Relaxed crystal structures

AgCu2F6 (C2/m), relaxed in r2SCAN+U:
{"group": "C2/m", "cell": {"a": 5.717, "b": 8.528, "c": 4.704, "beta": 90.84}, "sites": [["Ag", "2a", 0, 0, 0], ["Cu", "4h", 0, 0.3312, 0.5], ["F", "4i", 0.3774, 0, 0.7222], ["F", "8j", 0.1446, 0.1755, 0.2693]]}

CuVF6 (P-1), relaxed in r2SCAN+U:
{"group": "P-1", "cell": {"a": 4.886, "b": 4.995, "c": 5.227, "alpha": 116.55, "beta": 89.94, "gamma": 117.75}, "sites": [["Cu", "1a", 0, 0, 0], ["V", "1f", 0.5, 0, 0.5], ["F", "2i", 0.1288, 0.881, 0.2595], ["F", "2i", 0.2592, 0.8743, 0.7521], ["F", "2i", 0.4115, 0.5628, 0.2774]]}
